Relaxed structures: P63/mmc Ti2AlC(0001) on R-3c AlF3(0001)

9 cells of Ti2AlC(0001) on 4 of AlF3(0001), with [1-210] along [1-210]; the film is strained by +4.7% and +4.7% in the plane and −2.3% along its normal. The learned potential PET-MAD placed the film on the substrate, for up to three pairs of terminations. DFT then relaxed up to 6 Å on each side of the interface, with the rest of the substrate held and the rest of the film rigid, and the same atoms of each slab alone.

The interface (54 Al, 18 C, 108 F and 36 Ti atoms), relaxed in r2SCAN+rVV10:
216
Lattice="-9.5902 0 0 4.7951 -8.3054 0 0 0 44.8" pbc="T T F"
F -2.363 -6.903 6.504
F -4.76 -2.751 6.504
F 2.723 -6.011 6.713
F 0.325 -1.858 6.713
F 1.335 -8.228 7.102
F -1.063 -4.075 7.102
Al 2.224 -7.052 7.889
Al -0.174 -2.899 7.889
Al -2.379 -6.89 8.115
Al -4.777 -2.737 8.115
F -3.902 -6.656 8.917
F -4.333 -4.217 8.905
F -6.3 -2.504 8.917
F -6.731 -0.065 8.905
F 2.954 -8.279 9.03
F 0.884 -6.622 9.001
F 0.557 -4.127 9.03
F -1.514 -2.469 9.001
F 3.282 -5.855 9.089
F -1.46 -5.789 9.063
F 0.885 -1.702 9.089
F -3.857 -1.637 9.063
Al -4.873 -5.567 10.043
Al -7.271 -1.414 10.043
Al 0.04 -5.494 10.068
Al -2.357 -1.341 10.068
F -5.273 -6.929 11.122
F -0.502 -6.91 11.085
F -3.378 -5.261 11.055
F 1.463 -5.271 11.121
F -5.736 -4.387 11.089
F -0.949 -4.408 11.107
F -7.67 -2.777 11.122
F -2.899 -2.757 11.085
F -5.776 -1.108 11.055
F -0.934 -1.119 11.121
F -3.347 -0.256 11.107
F -8.133 -0.234 11.089
Al -0.01 -8.302 12.132
Al -2.408 -4.149 12.132
Al -7.184 -4.154 12.155
Al -9.582 -0.001 12.155
F -1.441 -8.033 13.186
F 3.354 -8.033 13.186
F -3.839 -7.194 13.186
F 0.956 -7.194 13.186
F -1.913 -5.537 13.186
F 2.882 -5.537 13.186
F -3.839 -3.88 13.186
F 0.956 -3.88 13.186
F -6.236 -3.041 13.186
F -1.441 -3.041 13.186
F -4.311 -1.384 13.186
F 0.484 -1.384 13.186
Al -2.398 -6.921 14.226
Al 2.398 -6.921 14.226
Al -4.795 -2.768 14.226
Al 0 -2.768 14.226
F -0.957 -6.649 15.266
F 3.839 -6.649 15.266
F -3.354 -5.809 15.266
F 1.441 -5.809 15.266
F -5.28 -4.153 15.266
F -0.485 -4.153 15.266
F -3.354 -2.496 15.266
F 1.441 -2.496 15.266
F -5.752 -1.657 15.266
F -0.957 -1.657 15.266
F -7.677 0 15.266
F -2.882 0 15.266
Al -4.795 -5.537 16.306
Al 0 -5.537 16.306
Al -7.193 -1.384 16.306
Al -2.398 -1.384 16.306
F -4.311 -6.921 17.346
F 0.484 -6.921 17.346
F -6.236 -5.264 17.346
F -1.441 -5.264 17.346
F -3.839 -4.425 17.346
F 0.957 -4.425 17.346
F -6.708 -2.768 17.346
F -1.913 -2.768 17.346
F -8.634 -1.112 17.346
F -3.839 -1.112 17.346
F -6.236 -0.273 17.346
F -1.441 -0.273 17.346
Al -2.398 -4.153 18.386
Al 2.398 -4.153 18.386
Al -4.795 0 18.386
Al 0 0 18.386
F -3.354 -8.033 19.426
F 1.441 -8.033 19.426
F -0.957 -7.194 19.426
F 3.839 -7.194 19.426
F -2.882 -5.537 19.426
F 1.913 -5.537 19.426
F -5.752 -3.88 19.426
F -0.957 -3.88 19.426
F -3.354 -3.041 19.426
F 1.441 -3.041 19.426
F -5.28 -1.384 19.426
F -0.485 -1.384 19.426
Al -2.405 -6.918 20.466
Al 2.406 -6.923 20.466
Al -4.791 -2.76 20.479
Al 0.006 -2.771 20.458
F 0.962 -6.671 21.513
F -3.839 -6.623 21.508
F -1.426 -5.777 21.45
F 3.334 -5.797 21.52
F 0.531 -4.153 21.486
F -4.338 -4.137 21.531
F -6.258 -2.504 21.491
F -1.409 -2.514 21.542
F -3.797 -1.669 21.549
F 0.93 -1.653 21.523
F -6.73 -0.008 21.489
F -1.881 -0.003 21.518
Al 0.006 -5.522 22.506
Al -7.222 -1.403 22.545
Al -4.82 -5.53 22.57
Al -2.311 -1.379 22.585
F -0.621 -6.949 23.457
F -0.959 -4.431 23.527
F -5.702 -1.128 23.479
F -5.254 -6.931 23.58
F 1.386 -5.285 23.637
F -3.379 -5.203 23.581
F -7.649 -2.77 23.644
F -8.079 -0.248 23.618
F -3.291 -0.236 23.618
F -5.762 -4.435 23.668
F -2.821 -2.715 23.672
F -0.914 -1.074 23.696
Al 0.003 -8.267 24.423
Al -2.352 -4.176 24.61
Al -4.7 -8.226 24.773
Al 2.389 -4.195 24.766
F 0.499 -7.076 25.608
F -2.066 -5.657 25.622
F -3.651 -3.717 25.822
F -1.188 -3.368 25.759
F -5.15 -1.009 25.797
F -2.358 -0.893 26.075
Ti -3.896 -7.396 27.332
Ti 2.636 -7.369 27.303
Ti -5.491 -4.603 27.282
Ti 1.073 -4.515 27.334
Ti -7.072 -1.816 27.295
Ti -0.683 -1.753 27.297
Ti -0.596 -7.312 27.397
Ti -2.249 -4.549 27.424
Ti -3.79 -1.777 27.379
C -2.221 -8.259 28.331
C -3.843 -5.499 28.341
C -0.601 -5.463 28.346
C -5.435 -2.722 28.32
C 0.946 -2.716 28.342
C 0.986 -8.252 28.396
C 4.13 -8.272 28.413
C 2.572 -5.498 28.384
C -2.231 -2.704 28.431
Ti -5.424 -6.398 29.5
Ti -2.235 -6.418 29.506
Ti 0.986 -6.402 29.496
Ti -7.006 -3.625 29.507
Ti -3.871 -3.643 29.519
Ti -0.616 -3.627 29.508
Ti -8.618 -0.887 29.49
Ti -5.44 -0.889 29.503
Ti -2.235 -0.875 29.563
Al -3.835 -7.33 31.731
Al -0.638 -7.33 31.731
Al 2.559 -7.33 31.731
Al -5.433 -4.562 31.731
Al -2.236 -4.562 31.731
Al 0.96 -4.562 31.731
Al -7.031 -1.793 31.731
Al -3.835 -1.793 31.731
Al -0.638 -1.793 31.731
Ti -5.432 -6.405 33.935
Ti -2.235 -6.405 33.935
Ti 0.962 -6.405 33.935
Ti -7.03 -3.637 33.935
Ti -3.833 -3.637 33.935
Ti -0.636 -3.637 33.935
Ti -8.628 -0.868 33.935
Ti -5.432 -0.868 33.935
Ti -2.235 -0.868 33.935
C -2.235 -8.25 35.053
C 0.962 -8.25 35.053
C 4.159 -8.25 35.053
C -3.833 -5.481 35.053
C -0.636 -5.481 35.053
C 2.56 -5.481 35.053
C -5.431 -2.713 35.053
C -2.235 -2.713 35.053
C 0.962 -2.713 35.053
Ti -3.833 -7.327 36.175
Ti -0.636 -7.327 36.175
Ti 2.56 -7.327 36.175
Ti -5.431 -4.558 36.175
Ti -2.235 -4.558 36.175
Ti 0.962 -4.558 36.175
Ti -7.03 -1.79 36.175
Ti -3.833 -1.79 36.175
Ti -0.636 -1.79 36.175
Al -5.431 -6.397 38.35
Al -2.234 -6.397 38.35
Al 0.963 -6.397 38.35
Al -7.029 -3.629 38.35
Al -3.832 -3.629 38.35
Al -0.635 -3.629 38.35
Al -8.627 -0.86 38.35
Al -5.431 -0.86 38.35
Al -2.234 -0.86 38.35

The strained slab of P63/mmc Ti2AlC(0001) alone (18 Al, 18 C and 36 Ti atoms), relaxed in r2SCAN+rVV10:
72
Lattice="-9.5902 0 0 4.7951 -8.3054 0 0 0 24" pbc="T T F"
Ti -3.679 -7.23 6.489
Ti -0.482 -7.231 6.489
Ti 2.715 -7.23 6.489
Ti -5.277 -4.461 6.489
Ti -2.081 -4.462 6.489
Ti 1.116 -4.462 6.489
Ti -6.875 -1.694 6.489
Ti -3.68 -1.694 6.489
Ti -0.482 -1.694 6.489
C -2.081 -8.153 7.496
C 1.116 -8.153 7.495
C 4.313 -8.153 7.495
C -3.679 -5.384 7.496
C -0.482 -5.385 7.495
C 2.714 -5.384 7.496
C -5.277 -2.616 7.497
C -2.081 -2.616 7.495
C 1.116 -2.616 7.496
Ti -5.275 -6.308 8.667
Ti -2.079 -6.308 8.667
Ti 1.118 -6.308 8.667
Ti -6.874 -3.54 8.667
Ti -3.677 -3.54 8.667
Ti -0.48 -3.54 8.667
Ti -8.472 -0.771 8.666
Ti -5.275 -0.771 8.667
Ti -2.079 -0.771 8.667
Al -3.683 -7.228 10.874
Al -0.487 -7.228 10.874
Al 2.71 -7.228 10.874
Al -5.282 -4.459 10.874
Al -2.085 -4.459 10.874
Al 1.112 -4.459 10.874
Al -6.88 -1.691 10.874
Al -3.683 -1.691 10.874
Al -0.486 -1.691 10.874
Ti -5.28 -6.303 13.078
Ti -2.083 -6.303 13.078
Ti 1.113 -6.303 13.078
Ti -6.878 -3.534 13.078
Ti -3.682 -3.534 13.078
Ti -0.485 -3.534 13.078
Ti -8.477 -0.766 13.078
Ti -5.28 -0.766 13.078
Ti -2.083 -0.766 13.078
C -2.083 -8.148 14.196
C 1.113 -8.148 14.196
C 4.31 -8.148 14.196
C -3.682 -5.379 14.196
C -0.485 -5.379 14.196
C 2.712 -5.379 14.196
C -5.28 -2.611 14.196
C -2.083 -2.611 14.196
C 1.113 -2.611 14.196
Ti -3.682 -7.224 15.318
Ti -0.485 -7.224 15.318
Ti 2.712 -7.224 15.318
Ti -5.28 -4.456 15.318
Ti -2.083 -4.456 15.318
Ti 1.114 -4.456 15.318
Ti -6.878 -1.688 15.318
Ti -3.682 -1.688 15.318
Ti -0.485 -1.688 15.318
Al -5.279 -6.295 17.493
Al -2.082 -6.295 17.493
Al 1.114 -6.295 17.493
Al -6.878 -3.526 17.493
Al -3.681 -3.526 17.493
Al -0.484 -3.526 17.493
Al -8.476 -0.758 17.493
Al -5.279 -0.758 17.493
Al -2.082 -0.758 17.493

The interface (54 Al, 18 C, 108 F and 36 Ti atoms), relaxed in r2SCAN+rVV10:
216
Lattice="-9.5902 0 0 4.7951 -8.3054 0 0 0 46.08" pbc="T T F"
F 2.425 -6.735 6.605
F 0.027 -2.582 6.605
Al 2.452 -6.866 8.23
Al 0.054 -2.714 8.23
F -4.001 -6.348 8.882
F -6.399 -2.195 8.882
F 3.098 -8.258 8.99
F 0.938 -6.662 8.998
F -6.295 -5.58 9.031
F -1.356 -5.573 8.952
F 0.7 -4.105 8.99
F -1.46 -2.51 8.998
F -8.692 -1.428 9.031
F -3.754 -1.421 8.952
Al -0.079 -5.516 10.028
Al -2.476 -1.363 10.028
Al -4.809 -5.612 10.132
Al -7.207 -1.459 10.132
F -5.352 -6.941 11.139
F -0.512 -6.894 11.102
F 1.435 -5.284 11.077
F -3.366 -5.192 11.065
F -5.726 -4.38 11.062
F -0.906 -4.34 11.143
F -7.749 -2.789 11.139
F -2.909 -2.741 11.102
F -0.963 -1.131 11.077
F -5.763 -1.04 11.065
F -8.123 -0.228 11.062
F -3.304 -0.188 11.143
Al 0.009 -8.269 12.134
Al 2.387 -4.186 12.143
Al -2.388 -4.117 12.134
Al -0.01 -0.033 12.143
F 3.354 -8.067 13.206
F -1.442 -8.03 13.186
F -3.843 -7.209 13.171
F 0.946 -7.163 13.203
F 2.913 -5.56 13.161
F -1.931 -5.532 13.168
F -3.839 -3.878 13.186
F 0.956 -3.914 13.206
F -6.241 -3.057 13.171
F -1.452 -3.01 13.203
F -4.329 -1.379 13.168
F 0.515 -1.407 13.161
Al -2.398 -6.921 14.23
Al 2.398 -6.921 14.23
Al -4.795 -2.768 14.23
Al 0 -2.768 14.23
F -0.957 -6.649 15.27
F 3.839 -6.649 15.27
F -3.354 -5.809 15.27
F 1.441 -5.809 15.27
F -5.28 -4.153 15.27
F -0.485 -4.153 15.27
F -3.354 -2.496 15.27
F 1.441 -2.496 15.27
F -5.752 -1.657 15.27
F -0.957 -1.657 15.27
F -7.677 0 15.27
F -2.882 0 15.27
Al -4.795 -5.537 16.31
Al 0 -5.537 16.31
Al -7.193 -1.384 16.31
Al -2.398 -1.384 16.31
F -4.311 -6.921 17.35
F 0.484 -6.921 17.35
F -6.236 -5.264 17.35
F -1.441 -5.264 17.35
F -3.839 -4.425 17.35
F 0.957 -4.425 17.35
F -6.708 -2.768 17.35
F -1.913 -2.768 17.35
F -8.634 -1.112 17.35
F -3.839 -1.112 17.35
F -6.236 -0.273 17.35
F -1.441 -0.273 17.35
Al -2.398 -4.153 18.39
Al 2.398 -4.153 18.39
Al -4.795 0 18.39
Al 0 0 18.39
F -3.354 -8.033 19.43
F 1.441 -8.033 19.43
F -0.957 -7.194 19.43
F 3.839 -7.194 19.43
F -2.882 -5.537 19.43
F 1.913 -5.537 19.43
F -5.752 -3.88 19.43
F -0.957 -3.88 19.43
F -3.354 -3.041 19.43
F 1.441 -3.041 19.43
F -5.28 -1.384 19.43
F -0.485 -1.384 19.43
Al -2.398 -6.921 20.47
Al 2.398 -6.921 20.47
Al -4.795 -2.768 20.47
Al 0 -2.768 20.47
F 2.863 -8.297 21.512
F 0.934 -6.67 21.525
F -3.841 -6.624 21.491
F 3.339 -5.784 21.494
F 0.43 -4.157 21.533
F -4.298 -4.15 21.509
F -6.211 -2.505 21.522
F -1.484 -2.524 21.466
F -8.605 -1.683 21.519
F -3.847 -1.624 21.491
F -6.666 -0.014 21.485
F -1.443 -5.841 21.553
Al -2.382 -1.399 22.525
Al -0.003 -5.551 22.587
Al -4.82 -5.525 22.555
Al -7.146 -1.382 22.557
F -0.845 -1.158 23.412
F -5.29 -6.963 23.501
F 1.466 -5.232 23.521
F -3.052 -2.797 23.507
F -3.38 -5.302 23.625
F -5.709 -4.36 23.614
F -7.564 -2.733 23.642
F -5.697 -1.106 23.633
F -8.033 -0.181 23.55
F -0.507 -6.936 23.714
F -1.055 -4.545 23.68
F -3.346 -0.379 23.676
Al -4.697 -8.301 24.559
Al -2.52 -4.078 24.592
Al -7.167 -4.155 24.708
Al -4.762 -0.004 24.678
F 2.94 -5.739 25.387
F 0.777 -3.934 25.428
F -1.535 -2.828 25.397
F -1.499 -0.043 25.387
F 0.663 -1.428 25.489
F 1.042 -7.265 25.715
F -4.083 -7.254 25.79
F -3.351 -4.431 26.032
F -6.463 -3.4 26.122
F -5.446 -0.64 26.119
Al -0.096 -2.734 26.439
Al 2.73 -7.098 26.472
F -3.39 -2.146 27.316
F 1.269 -5.186 27.451
Ti -3.351 -4.047 28.447
Ti -6.741 -4.205 28.539
Ti -4.946 -1.364 28.512
Ti -5.124 -6.923 28.639
Ti -1.84 -6.818 28.633
Ti -8.347 -1.399 28.647
Ti -1.879 -1.362 28.604
Ti -0.194 -4.17 28.703
Ti 1.39 -6.806 28.757
C -3.451 -5.947 29.547
C -5.019 -3.193 29.508
C -6.646 -0.432 29.51
C -0.281 -5.986 29.746
C -1.87 -3.198 29.668
C 1.375 -3.217 29.703
C -3.467 -0.449 29.672
C -0.269 -0.436 29.685
C 2.96 -5.94 29.755
Ti -5.014 -5.004 30.728
Ti -6.613 -2.271 30.713
Ti -0.275 -7.856 30.779
Ti -3.448 -7.817 30.755
Ti 2.939 -7.847 30.831
Ti -1.891 -5.026 30.8
Ti -3.463 -2.294 30.797
Ti -0.283 -2.274 30.821
Ti 1.352 -5.028 30.886
Al -5.046 -6.899 33.013
Al -1.849 -6.899 33.013
Al 1.348 -6.899 33.013
Al -6.644 -4.13 33.013
Al -3.447 -4.13 33.013
Al -0.25 -4.13 33.013
Al -8.242 -1.362 33.013
Al -5.046 -1.362 33.013
Al -1.849 -1.362 33.013
Ti -3.444 -7.822 35.217
Ti -0.248 -7.822 35.217
Ti 2.949 -7.822 35.217
Ti -5.043 -5.053 35.217
Ti -1.846 -5.053 35.217
Ti 1.351 -5.053 35.217
Ti -6.641 -2.285 35.217
Ti -3.444 -2.285 35.217
Ti -0.248 -2.285 35.217
C -3.444 -5.976 36.336
C -0.247 -5.976 36.336
C 2.95 -5.976 36.336
C -5.042 -3.207 36.336
C -1.845 -3.207 36.336
C 1.352 -3.207 36.336
C -6.64 -0.439 36.336
C -3.444 -0.439 36.336
C -0.247 -0.439 36.336
Ti -5.042 -6.898 37.457
Ti -1.845 -6.898 37.457
Ti 1.352 -6.898 37.457
Ti -6.64 -4.13 37.457
Ti -3.443 -4.13 37.457
Ti -0.247 -4.13 37.457
Ti -8.238 -1.361 37.457
Ti -5.042 -1.361 37.457
Ti -1.845 -1.361 37.457
Al -3.437 -7.818 39.632
Al -0.24 -7.818 39.632
Al 2.957 -7.818 39.632
Al -5.035 -5.05 39.632
Al -1.839 -5.05 39.632
Al 1.358 -5.05 39.632
Al -6.634 -2.281 39.632
Al -3.437 -2.281 39.632
Al -0.24 -2.281 39.632

The interface (54 Al, 18 C, 108 F and 36 Ti atoms), relaxed in r2SCAN+rVV10:
216
Lattice="-9.5902 0 0 4.7951 -8.3054 0 0 0 44.8" pbc="T T F"
F -2.363 -6.903 6.519
F -4.76 -2.751 6.519
F 2.723 -6.011 6.728
F 0.325 -1.858 6.728
F 1.335 -8.228 7.117
F -1.063 -4.075 7.117
Al 2.224 -7.052 7.904
Al -0.174 -2.899 7.904
Al -2.379 -6.89 8.13
Al -4.777 -2.737 8.13
F -3.902 -6.656 8.932
F -4.333 -4.217 8.921
F -6.3 -2.504 8.932
F -6.731 -0.065 8.921
F 2.954 -8.279 9.045
F 0.884 -6.622 9.016
F 0.557 -4.127 9.045
F -1.514 -2.469 9.016
F 3.282 -5.855 9.104
F -1.46 -5.789 9.078
F 0.885 -1.702 9.104
F -3.857 -1.637 9.078
Al -4.873 -5.567 10.058
Al 0.04 -5.494 10.083
Al -7.271 -1.414 10.058
Al -2.357 -1.341 10.083
F -5.273 -6.929 11.137
F -0.502 -6.91 11.1
F -3.378 -5.261 11.07
F 1.463 -5.271 11.136
F -5.736 -4.387 11.104
F -0.949 -4.408 11.122
F -7.67 -2.777 11.137
F -2.899 -2.757 11.1
F -5.776 -1.108 11.07
F -0.934 -1.119 11.136
F -3.347 -0.256 11.122
F -8.133 -0.234 11.104
Al -0.01 -8.302 12.147
Al -2.408 -4.149 12.147
Al -7.184 -4.154 12.17
Al -9.582 -0.001 12.17
F -1.441 -8.033 13.201
F 3.354 -8.033 13.201
F -3.839 -7.194 13.201
F 0.956 -7.194 13.201
F -1.913 -5.537 13.201
F 2.882 -5.537 13.201
F -3.839 -3.88 13.201
F 0.956 -3.88 13.201
F -6.236 -3.041 13.201
F -1.441 -3.041 13.201
F -4.311 -1.384 13.201
F 0.484 -1.384 13.201
Al -2.398 -6.921 14.241
Al 2.398 -6.921 14.241
Al -4.795 -2.768 14.241
Al 0 -2.768 14.241
F -0.957 -6.649 15.281
F 3.839 -6.649 15.281
F -3.354 -5.809 15.281
F 1.441 -5.809 15.281
F -5.28 -4.153 15.281
F -0.485 -4.153 15.281
F -3.354 -2.496 15.281
F 1.441 -2.496 15.281
F -5.752 -1.657 15.281
F -0.957 -1.657 15.281
F -7.677 0 15.281
F -2.882 0 15.281
Al -4.795 -5.537 16.321
Al 0 -5.537 16.321
Al -7.193 -1.384 16.321
Al -2.398 -1.384 16.321
F -4.311 -6.921 17.361
F 0.484 -6.921 17.361
F -6.236 -5.264 17.361
F -1.441 -5.264 17.361
F -3.839 -4.425 17.361
F 0.957 -4.425 17.361
F -6.708 -2.768 17.361
F -1.913 -2.768 17.361
F -8.634 -1.112 17.361
F -3.839 -1.112 17.361
F -6.236 -0.273 17.361
F -1.441 -0.273 17.361
Al -2.398 -4.153 18.401
Al 2.398 -4.153 18.401
Al -4.795 0 18.401
Al 0 0 18.401
F -3.354 -8.033 19.441
F 1.441 -8.033 19.441
F -0.957 -7.194 19.441
F 3.839 -7.194 19.441
F -2.882 -5.537 19.441
F 1.913 -5.537 19.441
F -5.752 -3.88 19.441
F -0.957 -3.88 19.441
F -3.354 -3.041 19.441
F 1.441 -3.041 19.441
F -5.28 -1.384 19.441
F -0.485 -1.384 19.441
Al -2.41 -6.909 20.48
Al 2.403 -6.934 20.483
Al -4.801 -2.775 20.504
Al 0.013 -2.764 20.469
F -1.924 -8.28 21.507
F -3.854 -6.658 21.55
F 0.967 -6.657 21.545
F -1.423 -5.768 21.457
F 0.551 -4.138 21.507
F -6.253 -2.463 21.527
F -1.427 -2.546 21.506
F -3.81 -1.687 21.55
F 0.94 -1.637 21.525
F -1.886 -0.035 21.495
F 3.334 -5.855 21.583
F -4.375 -4.174 21.556
Al 0.005 -5.495 22.514
Al -4.823 -5.587 22.635
Al -2.322 -1.42 22.557
Al -7.224 -1.33 22.572
F -0.598 -6.895 23.497
F -0.98 -4.434 23.527
F -5.706 -1.023 23.501
F -3.375 -5.234 23.595
F -7.663 -2.717 23.639
F -0.854 -1.164 23.556
F -3.279 -0.231 23.559
F 1.391 -5.223 23.673
F -5.763 -4.455 23.696
F -2.8 -2.743 23.653
F -8.13 -0.238 23.651
F -5.289 -6.955 23.765
Al 0.082 -8.182 24.446
Al -2.356 -4.205 24.649
Al -7.203 -4.09 24.703
Al -0.061 -0.115 24.837
F 0.692 -6.965 25.58
F -2.078 -5.728 25.611
F -3.705 -3.685 25.688
F -1.149 -3.355 25.677
F -5.034 -0.967 25.747
F -1.897 -0.483 25.668
Al -8.632 -0.572 27.238
Al -7.099 -3.741 27.261
Al -5.351 -6.366 27.417
Al 0.919 -6.435 27.415
Al -2.305 -6.277 27.392
Al -0.544 -3.517 27.4
Al -4.119 -3.748 27.459
Al -5.463 -0.891 27.528
Al -2.118 -0.586 27.459
Ti -2.259 -8.161 29.458
Ti 0.964 -8.187 29.494
Ti 4.189 -8.153 29.541
Ti -3.841 -5.436 29.518
Ti -0.648 -5.407 29.451
Ti 2.583 -5.441 29.492
Ti -5.474 -2.684 29.491
Ti -2.252 -2.649 29.476
Ti 0.976 -2.606 29.456
C -0.642 -7.257 30.592
C 2.562 -7.262 30.63
C -5.442 -4.507 30.638
C -2.235 -4.491 30.601
C 0.962 -4.483 30.57
C -7.041 -1.717 30.596
C -3.852 -1.735 30.589
C -0.633 -1.726 30.593
C -3.825 -7.258 30.652
Ti -5.44 -6.333 31.743
Ti -2.221 -6.333 31.71
Ti 0.951 -6.328 31.696
Ti -7.05 -3.569 31.703
Ti -3.833 -3.563 31.705
Ti -0.633 -3.568 31.686
Ti -8.624 -0.808 31.714
Ti -5.441 -0.798 31.691
Ti -2.242 -0.813 31.7
Al -2.238 -8.182 33.951
Al 0.959 -8.182 33.951
Al 4.156 -8.182 33.951
Al -3.836 -5.413 33.951
Al -0.64 -5.413 33.951
Al 2.557 -5.413 33.951
Al -5.435 -2.645 33.951
Al -2.238 -2.645 33.951
Al 0.959 -2.645 33.951
Ti -5.434 -6.337 36.154
Ti -2.237 -6.337 36.154
Ti 0.96 -6.337 36.154
Ti -7.032 -3.568 36.154
Ti -3.835 -3.568 36.154
Ti -0.638 -3.568 36.154
Ti -8.63 -0.8 36.154
Ti -5.434 -0.8 36.154
Ti -2.237 -0.8 36.154
C -3.836 -7.26 37.3
C -0.639 -7.26 37.3
C 2.558 -7.26 37.3
C -5.434 -4.491 37.3
C -2.237 -4.491 37.3
C 0.959 -4.491 37.3
C -7.033 -1.723 37.3
C -3.836 -1.723 37.3
C -0.639 -1.723 37.3
Ti -2.237 -8.183 38.318
Ti 0.959 -8.183 38.318
Ti 4.156 -8.183 38.318
Ti -3.836 -5.415 38.318
Ti -0.639 -5.415 38.318
Ti 2.558 -5.415 38.318
Ti -5.434 -2.646 38.318
Ti -2.237 -2.646 38.318
Ti 0.959 -2.646 38.318

The strained slab of P63/mmc Ti2AlC(0001) alone (18 Al, 18 C and 36 Ti atoms), relaxed in r2SCAN+rVV10:
72
Lattice="-9.5902 0 0 4.7951 -8.3054 0 0 0 24" pbc="T T F"
Al -5.446 -6.313 6.494
Al -2.249 -6.313 6.494
Al 0.948 -6.313 6.494
Al -7.044 -3.545 6.494
Al -3.847 -3.545 6.494
Al -0.651 -3.545 6.494
Al -8.642 -0.776 6.494
Al -5.446 -0.776 6.494
Al -2.249 -0.776 6.494
Ti -2.245 -8.161 8.65
Ti 0.952 -8.161 8.65
Ti 4.149 -8.161 8.65
Ti -3.843 -5.393 8.65
Ti -0.647 -5.393 8.65
Ti 2.55 -5.393 8.65
Ti -5.442 -2.624 8.65
Ti -2.245 -2.624 8.65
Ti 0.952 -2.624 8.65
C -3.842 -7.239 9.784
C -0.646 -7.239 9.784
C 2.551 -7.239 9.784
C -5.441 -4.471 9.784
C -2.244 -4.471 9.784
C 0.953 -4.471 9.784
C -7.039 -1.702 9.784
C -3.842 -1.702 9.784
C -0.646 -1.702 9.784
Ti -5.441 -6.316 10.876
Ti -2.245 -6.316 10.876
Ti 0.952 -6.316 10.876
Ti -7.04 -3.548 10.876
Ti -3.843 -3.548 10.876
Ti -0.646 -3.548 10.876
Ti -8.638 -0.779 10.876
Ti -5.441 -0.779 10.876
Ti -2.245 -0.779 10.876
Al -2.246 -8.161 13.126
Al 0.951 -8.161 13.126
Al 4.147 -8.161 13.126
Al -3.845 -5.393 13.126
Al -0.648 -5.393 13.126
Al 2.549 -5.393 13.126
Al -5.443 -2.624 13.126
Al -2.246 -2.624 13.126
Al 0.95 -2.624 13.126
Ti -5.442 -6.316 15.329
Ti -2.245 -6.316 15.329
Ti 0.951 -6.316 15.329
Ti -7.04 -3.548 15.329
Ti -3.844 -3.548 15.329
Ti -0.647 -3.548 15.329
Ti -8.639 -0.779 15.329
Ti -5.442 -0.779 15.329
Ti -2.245 -0.779 15.329
C -3.844 -7.239 16.475
C -0.648 -7.239 16.475
C 2.549 -7.239 16.475
C -5.443 -4.471 16.475
C -2.246 -4.471 16.475
C 0.951 -4.471 16.475
C -7.041 -1.702 16.475
C -3.844 -1.702 16.475
C -0.648 -1.702 16.475
Ti -2.246 -8.163 17.493
Ti 0.951 -8.163 17.493
Ti 4.148 -8.163 17.493
Ti -3.844 -5.394 17.493
Ti -0.647 -5.394 17.493
Ti 2.549 -5.394 17.493
Ti -5.442 -2.626 17.493
Ti -2.246 -2.626 17.493
Ti 0.951 -2.626 17.493
